Relaxed crystal structures

Hf2Re3Fe (P63/mmc), relaxed in r2SCAN:
{"group": "P6_3/mmc", "cell": {"a": 5.191, "c": 8.486}, "sites": [["Hf", "4f", "1/3", "2/3", 0.0651], ["Re", "6h", 0.8309, 0.6618, 0.25], ["Fe", "2a", 0, 0, 0]]}

Hf2W3Fe (P63/mmc), relaxed in r2SCAN:
{"group": "P6_3/mmc", "cell": {"a": 5.28, "c": 8.585}, "sites": [["Hf", "4f", "1/3", "2/3", 0.0605], ["W", "6h", 0.8317, 0.6634, 0.25], ["Fe", "2a", 0, 0, 0]]}

Mn2FeBe3 (P63/mmc), relaxed in r2SCAN:
{"group": "P6_3/mmc", "cell": {"a": 4.409, "c": 7.094}, "sites": [["Mn", "4f", "1/3", "2/3", 0.0584], ["Be", "6h", 0.8322, 0.6644, 0.25], ["Fe", "2a", 0, 0, 0]]}

Ta2V3Fe (P63/mmc), relaxed in r2SCAN:
{"group": "P6_3/mmc", "cell": {"a": 4.989, "c": 8.048}, "sites": [["Ta", "4f", "1/3", "2/3", 0.0587], ["V", "6h", 0.8315, 0.663, 0.25], ["Fe", "2a", 0, 0, 0]]}

Lu2FeIr3 (P63/mmc), relaxed in r2SCAN:
{"group": "P6_3/mmc", "cell": {"a": 5.401, "c": 8.039}, "sites": [["Lu", "4f", "1/3", "2/3", 0.063], ["Ir", "6h", 0.8304, 0.6608, 0.25], ["Fe", "2a", 0, 0, 0]]}
